Relaxed structures: P63/mmc Cr2AlC(0001) on P63/mmc Zr(0001)

4 cells of Cr2AlC(0001) on 3 of Zr(0001), with [2-1-10] along [1-100]; the film is strained by −0.8% and −0.8% in the plane and +0.3% along its normal. The learned potential PET-MAD placed the film on the substrate, for up to three pairs of terminations. DFT then relaxed up to 6 Å on each side of the interface, with the rest of the substrate held and the rest of the film rigid, and the same atoms of each slab alone.

The interface (8 Al, 8 C, 16 Cr and 15 Zr atoms), relaxed in r2SCAN+rVV10:
47
Lattice="0 5.6055 0 -4.8545 -2.8027 0 0 0 38.4" pbc="T T F"
Zr -3.248 -1.869 7.552
Zr -1.63 0.934 7.552
Zr -0.012 3.737 7.552
Zr -4.854 -0.936 9.979
Zr -3.236 1.866 9.979
Zr -1.617 4.669 9.979
Zr -3.236 -1.868 12.586
Zr -1.618 0.934 12.586
Zr 0 3.737 12.586
Zr -4.85 -0.929 15.163
Zr -1.623 -0.936 15.167
Zr -3.232 1.866 15.171
Zr -3.246 -1.829 17.711
Zr -4.813 0.921 17.712
Zr -1.635 0.901 17.714
Cr -3.197 0.028 20.084
Cr -0.724 1.469 20.093
Cr -3.175 2.778 20.093
Cr -0.816 4.252 20.094
C -4.808 -2.773 21.134
C -2.411 -1.382 21.162
C -4.806 0.06 21.166
C -2.358 1.41 21.163
Cr -4.006 -1.376 22.24
Cr -1.569 0.026 22.238
Cr -4 1.437 22.24
Cr -1.573 2.831 22.24
Al -3.19 0.03 24.332
Al -0.766 1.428 24.332
Al -3.192 2.836 24.332
Al -0.761 4.234 24.332
Cr -4.001 -1.373 26.415
Cr -1.573 0.028 26.415
Cr -4.001 1.43 26.415
Cr -1.573 2.831 26.415
C -4.811 -2.774 27.504
C -2.384 -1.372 27.504
C -4.811 0.029 27.504
C -2.384 1.43 27.504
Cr -3.193 0.028 28.57
Cr -0.766 1.429 28.57
Cr -3.193 2.831 28.57
Cr -0.766 4.232 28.57
Al -3.999 -1.373 30.751
Al -1.572 0.029 30.751
Al -3.999 1.43 30.751
Al -1.572 2.832 30.751

The strained slab of P63/mmc Cr2AlC(0001) alone (8 Al, 8 C and 16 Cr atoms), relaxed in r2SCAN+rVV10:
32
Lattice="0 5.6055 0 -4.8545 -2.8027 0 0 0 24" pbc="T T F"
Cr -3.182 0.028 6.718
Cr -0.755 1.429 6.718
Cr -3.182 2.83 6.718
Cr -0.755 4.231 6.718
C -4.8 0.027 7.735
C -2.373 1.429 7.735
C -4.8 2.83 7.734
C -2.373 4.232 7.735
Cr -3.993 -1.377 8.83
Cr -1.565 0.025 8.83
Cr -3.993 1.426 8.83
Cr -1.565 2.828 8.83
Al -3.181 0.029 10.917
Al -0.754 1.431 10.917
Al -3.181 2.832 10.917
Al -0.754 4.233 10.917
Cr -3.992 -1.376 12.999
Cr -1.565 0.025 12.999
Cr -3.992 1.427 12.999
Cr -1.565 2.828 12.999
C -4.802 0.026 14.089
C -2.375 1.427 14.089
C -4.802 2.829 14.089
C -2.375 4.23 14.089
Cr -3.185 0.025 15.155
Cr -0.757 1.427 15.155
Cr -3.185 2.828 15.155
Cr -0.757 4.229 15.155
Al -3.991 -1.375 17.336
Al -1.563 0.026 17.336
Al -3.991 1.427 17.336
Al -1.563 2.829 17.336

The interface (8 Al, 8 C, 16 Cr and 15 Zr atoms), relaxed in r2SCAN+rVV10:
47
Lattice="0 5.6055 0 -4.8545 -2.8027 0 0 0 38.4" pbc="T T F"
Zr -3.248 -1.869 7.568
Zr -1.63 0.934 7.568
Zr -0.012 3.737 7.568
Zr -4.854 -0.936 9.995
Zr -3.236 1.866 9.995
Zr -1.617 4.669 9.995
Zr -3.236 -1.868 12.603
Zr -1.618 0.934 12.603
Zr 0 3.737 12.603
Zr -1.62 -0.932 15.125
Zr -0.005 1.869 15.107
Zr -3.237 1.866 15.313
Zr -3.259 -1.717 17.698
Zr -1.452 0.874 17.702
Zr -0.112 3.621 17.699
Al -4.828 -0.949 20.194
Al -2.534 0.383 20.264
Al -4.812 2.01 20.258
Al -2.271 3.17 20.253
Cr -3.209 -0.97 22.322
Cr -0.795 0.462 22.323
Cr -3.207 1.852 22.339
Cr -0.762 3.26 22.32
C -4.008 0.444 23.397
C -1.589 1.861 23.397
C -4.025 3.248 23.399
C -1.589 4.653 23.39
Cr -4.826 -0.951 24.47
Cr -2.4 0.445 24.47
Cr -4.829 1.853 24.47
Cr -2.393 3.254 24.471
Al -3.209 -0.955 26.556
Al -0.782 0.447 26.556
Al -3.209 1.848 26.556
Al -0.782 3.25 26.556
Cr -4.825 -0.953 28.659
Cr -2.398 0.449 28.659
Cr -4.825 1.85 28.659
Cr -2.398 3.251 28.659
C -4.018 0.448 29.762
C -1.591 1.849 29.762
C -4.018 3.251 29.762
C -1.591 4.652 29.762
Cr -3.208 -0.955 30.789
Cr -0.78 0.447 30.789
Cr -3.208 1.848 30.789
Cr -0.78 3.25 30.789

The strained slab of P63/mmc Cr2AlC(0001) alone (8 Al, 8 C and 16 Cr atoms), relaxed in r2SCAN+rVV10:
32
Lattice="0 5.6055 0 -4.8545 -2.8027 0 0 0 24" pbc="T T F"
Al -4.821 -0.955 6.79
Al -2.394 0.446 6.79
Al -4.821 1.847 6.79
Al -2.394 3.249 6.79
Cr -3.204 -0.955 8.868
Cr -0.777 0.446 8.868
Cr -3.204 1.848 8.868
Cr -0.777 3.249 8.868
C -4.013 0.446 9.947
C -1.586 1.847 9.947
C -4.013 3.249 9.947
C -1.586 4.65 9.947
Cr -4.822 -0.955 11.021
Cr -2.395 0.446 11.021
Cr -4.822 1.847 11.021
Cr -2.395 3.249 11.021
Al -3.206 -0.958 13.106
Al -0.779 0.443 13.106
Al -3.206 1.845 13.106
Al -0.779 3.246 13.106
Cr -4.823 -0.956 15.21
Cr -2.395 0.445 15.21
Cr -4.823 1.847 15.21
Cr -2.395 3.248 15.21
C -4.015 0.445 16.313
C -1.588 1.846 16.313
C -4.015 3.247 16.313
C -1.588 4.649 16.313
Cr -3.205 -0.958 17.34
Cr -0.777 0.443 17.34
Cr -3.205 1.845 17.34
Cr -0.777 3.246 17.34
